Relaxed structures from a DFT study of interstitial F in amorphous Ga-Zn oxide (Ga:Zn = 1:2)

They can include metastable forms and reference structures, such as a clean host or a free molecule. Learned potentials proposed many of the starting structures, and made any amorphous part.

A periodic cell (FGa24O84Zn48, charge -1), relaxed in r2SCAN:
157
Lattice="12.5613 0 0 0 12.5613 0 0 0 12.5613" pbc="T T T"
O 2.048 2.898 0.083
Zn 0.501 4.022 0.121
O 4.786 2.697 0.202
Ga 6.929 10.94 0.273
O 5.413 11.96 0.346
O 2.244 12.06 0.418
O 6.487 9.175 0.528
Zn 6.469 3.64 0.588
O 7.595 1.786 0.704
O 2.976 9.414 0.681
O 11.405 10.839 0.743
O 0.686 7.714 0.949
Ga 8.95 6.386 0.99
O 10.536 7.285 0.953
O 9.18 4.543 1.319
Zn 4.719 8.913 1.309
O 8.29 11.543 1.347
Zn 3.455 2.577 1.631
Zn 0.719 11.542 1.573
Zn 3.913 11.811 1.553
Zn 10.861 3.713 1.689
O 12.414 4.973 1.785
Ga 12.006 6.795 1.949
Ga 10.022 11.342 1.9
O 4.664 7.21 2.12
Zn 1.806 8.835 2.115
O 6.553 4.679 2.16
Ga 7.96 0.848 2.265
O 9.904 0.601 2.424
Zn 6.358 6.599 2.376
O 0.323 0.677 2.532
O 8.183 7.087 2.491
O 3.478 0.77 2.7
O 4.473 10.341 2.737
Ga 8.157 4.21 2.866
O 6.525 0.06 3.133
O 2.058 3.008 3.054
O 1.298 10.619 3.187
Ga 11.332 1.179 3.429
O 7.968 2.446 3.417
F 4.736 2.95 3.413
O 10.432 10.433 3.436
Ga 1.85 1.188 3.474
O 11.356 3.021 3.516
Zn 0.489 4.133 3.452
O 11.994 7.25 3.701
Zn 3.857 7.211 3.816
O 2.1 7.951 3.786
Ga 5.856 11.028 3.772
Zn 5.034 1.037 4.056
O 9.154 4.927 4.239
Zn 12.199 11.004 4.246
Zn 3.192 3.987 4.321
Zn 8.745 6.806 4.336
O 7.053 9.748 4.263
Zn 3.03 10.503 4.254
Zn 8.93 10.236 4.638
O 1.392 5.067 4.817
O 4.177 5.56 4.795
Ga 0.981 6.867 4.847
O 6.789 6.748 4.912
O 4.564 11.722 4.946
O 11.453 0.232 5.001
Zn 10.323 3.675 5.117
Zn 11.308 8.435 5.146
Ga 7.542 2.506 5.239
O 4.569 8.561 5.195
O 1.699 0.905 5.267
O 9.371 8.387 5.426
Ga 6.37 8.479 5.387
O 6.114 1.477 5.64
Ga 5.721 5.485 5.731
O 12.27 9.961 5.846
O 9.203 2.274 5.937
O 8.521 11.558 5.944
Zn 9.745 0.394 6.123
O 6.833 4.078 6.133
O 3.449 3.345 6.226
O 12.104 6.987 6.253
O 2.7 10.265 6.315
O 2.17 7.208 6.407
Ga 2.54 1.801 6.64
Ga 3.411 8.534 6.612
Zn 12.539 0.639 6.658
Zn 2.906 5.328 6.687
O 11.259 4.097 6.787
Zn 5.192 2.557 6.875
Zn 4.311 11.612 6.856
O 7.003 8.526 7.13
Ga 0.989 10.318 7.098
Ga 10.966 5.866 7.181
O 9.147 6.248 7.161
Ga 8.786 8.079 7.195
O 4.876 5.781 7.434
Zn 7.35 11.377 7.376
O 3.827 0.83 7.528
Zn 7.926 4.818 7.645
O 10.835 0.953 7.686
O 1.087 2.018 7.731
Zn 0.77 7.096 7.93
Zn 0.37 3.771 8.05
O 0.736 11.901 7.953
Zn 10.204 2.766 8.053
O 1.628 5.217 8.213
O 4.165 8.463 8.247
O 5.679 11.357 8.202
O 1.054 9.011 8.432
Zn 5.884 7.609 8.555
O 5.46 3.03 8.707
O 8.576 3.44 8.74
O 9.473 8.741 8.741
O 11.634 6.376 8.822
O 8.65 11.573 8.852
Ga 5.126 4.809 9.014
Zn 10.463 12.403 9.119
Zn 1.444 0.672 9.221
Zn 4.632 1.005 9.309
O 6.8 5.702 9.291
O 11.628 3.321 9.444
Zn 2.869 8.903 9.591
Zn 7.163 2.678 9.71
Zn 12.411 9.602 9.807
Zn 10.297 7.442 9.945
Zn 5.611 10.358 9.891
Zn 2.175 5.598 10.047
Ga 9.024 10.111 10.002
O 6.409 8.563 10.136
O 10.846 10.829 10.173
O 2.989 1.375 10.325
O 3.88 4.756 10.339
Zn 11.412 4.998 10.327
Zn 7.96 0.14 10.353
O 6.27 1.083 10.384
O 3.731 10.441 10.438
O 2.153 7.458 10.61
O 9.573 1.156 10.749
O 9.7 5.781 10.728
Zn 11.402 2.004 10.82
Ga 7.947 5.369 10.763
O 0.232 0.679 10.874
O 11.778 8.181 11.037
O 7.393 10.957 11.029
O 0.916 10.364 11.232
Zn 3.534 3.111 11.256
O 0.525 5.44 11.346
O 7.511 3.718 11.437
O 9.084 8.911 11.47
Zn 12.025 11.615 11.572
Ga 0.718 7.319 11.714
Ga 7.303 8.303 11.689
Ga 2.602 10.537 11.861
Zn 1.829 1.093 11.966
Zn 9.084 2.546 12.147
O 7.584 6.541 12.236
Zn 5.881 1.132 12.314
O 11.118 3.025 12.468
Zn 10.785 8.975 12.538

A periodic cell (FGa24O84Zn48, charge -1), relaxed in HSE06:
157
Lattice="12.5613 0 0 0 12.5613 0 0 0 12.5613" pbc="T T T"
O 2.046 2.899 0.093
Zn 0.512 4.037 0.129
O 4.788 2.691 0.203
Ga 6.935 10.94 0.283
O 5.424 11.959 0.358
O 2.241 12.062 0.409
O 6.492 9.177 0.53
Zn 6.476 3.623 0.58
O 7.599 1.777 0.701
O 2.977 9.433 0.691
O 11.4 10.851 0.742
O 0.681 7.709 0.946
Ga 8.948 6.399 1.006
O 10.529 7.298 0.976
O 9.184 4.564 1.335
Zn 4.72 8.915 1.31
O 8.297 11.547 1.347
Zn 3.459 2.577 1.638
Zn 0.727 11.55 1.58
Zn 3.911 11.807 1.551
Zn 10.859 3.727 1.685
O 12.411 4.981 1.783
Ga 10.026 11.352 1.901
Ga 12.007 6.801 1.953
O 6.557 4.666 2.147
O 4.654 7.21 2.112
Zn 1.807 8.825 2.115
Ga 7.961 0.848 2.265
Zn 6.341 6.572 2.333
O 9.904 0.605 2.429
O 0.327 0.68 2.54
O 8.159 7.088 2.492
O 3.473 0.769 2.697
O 4.479 10.344 2.743
Ga 8.155 4.211 2.866
O 6.537 0.051 3.136
O 2.059 3.007 3.057
O 1.299 10.618 3.186
Ga 11.335 1.182 3.425
O 7.958 2.45 3.412
F 4.726 2.951 3.413
Zn 0.491 4.127 3.442
O 10.428 10.444 3.433
Ga 1.853 1.193 3.475
O 11.356 3.02 3.51
O 12.003 7.25 3.701
Zn 3.864 7.208 3.817
O 2.103 7.933 3.777
Ga 5.856 11.027 3.777
Zn 5.046 1.033 4.049
O 9.14 4.925 4.24
Zn 12.195 11.002 4.25
Zn 3.182 3.993 4.33
Zn 8.72 6.803 4.334
O 7.045 9.753 4.285
Zn 3.032 10.515 4.257
Zn 8.93 10.229 4.643
O 1.389 5.065 4.807
O 4.181 5.558 4.8
Ga 0.986 6.859 4.839
O 6.784 6.749 4.939
O 4.569 11.725 4.945
O 11.464 0.24 4.994
Zn 10.317 3.672 5.11
Ga 7.541 2.51 5.234
Zn 11.312 8.426 5.155
O 4.571 8.553 5.203
O 1.713 0.914 5.263
O 9.373 8.379 5.43
Ga 6.366 8.478 5.396
O 6.114 1.491 5.636
Ga 5.717 5.486 5.739
O 12.278 9.956 5.845
O 9.2 2.268 5.914
O 8.539 11.553 5.951
Zn 9.755 0.397 6.112
O 6.828 4.079 6.132
O 3.442 3.346 6.231
O 12.104 6.973 6.245
O 2.702 10.257 6.314
O 2.168 7.206 6.396
Ga 2.544 1.8 6.64
Ga 3.405 8.53 6.607
Zn 12.541 0.638 6.662
Zn 2.912 5.335 6.698
O 11.256 4.101 6.782
Zn 5.192 2.578 6.864
Zn 4.318 11.624 6.858
O 7.009 8.515 7.133
Ga 0.995 10.316 7.094
Ga 10.966 5.864 7.179
O 9.152 6.245 7.168
Ga 8.787 8.069 7.192
O 4.879 5.765 7.443
Zn 7.366 11.357 7.377
O 3.835 0.842 7.528
Zn 7.928 4.814 7.649
O 10.836 0.945 7.684
O 1.093 2.023 7.725
Zn 0.766 7.098 7.913
O 0.76 11.902 7.938
Zn 10.217 2.764 8.048
Zn 0.372 3.774 8.043
O 1.628 5.224 8.219
O 4.148 8.434 8.242
O 5.687 11.31 8.18
O 1.053 9.012 8.426
Zn 5.882 7.623 8.559
O 5.459 3.035 8.708
O 8.573 3.415 8.712
O 9.467 8.735 8.737
O 11.635 6.377 8.812
O 8.643 11.56 8.865
Ga 5.129 4.81 9.024
Zn 10.434 12.416 9.129
Zn 1.432 0.683 9.218
Zn 4.619 1.074 9.312
O 6.8 5.69 9.305
O 11.633 3.324 9.443
Zn 2.871 8.899 9.59
Zn 7.165 2.691 9.713
Zn 12.419 9.594 9.813
Zn 10.3 7.439 9.938
Zn 5.604 10.358 9.892
Zn 2.183 5.612 10.048
Ga 9.038 10.104 9.999
O 6.394 8.557 10.15
O 10.85 10.824 10.16
O 2.977 1.401 10.325
O 3.882 4.76 10.342
Zn 11.416 5.005 10.316
Zn 7.947 0.123 10.36
O 6.274 1.089 10.379
O 3.725 10.431 10.449
O 2.15 7.463 10.624
O 9.576 1.142 10.734
O 9.694 5.779 10.705
Zn 11.403 2.014 10.825
Ga 7.947 5.377 10.776
O 0.225 0.681 10.872
O 11.778 8.174 11.039
O 7.393 10.947 11.043
O 0.914 10.363 11.235
Zn 3.526 3.127 11.28
O 0.524 5.441 11.347
O 7.528 3.721 11.436
O 9.082 8.914 11.465
Zn 12.019 11.609 11.56
Ga 0.715 7.315 11.716
Ga 7.304 8.315 11.689
Ga 2.595 10.535 11.864
Zn 1.824 1.097 11.958
Zn 9.087 2.525 12.139
O 7.598 6.554 12.239
Zn 5.878 1.126 12.307
O 11.107 3.017 12.475
Zn 10.783 8.972 12.535
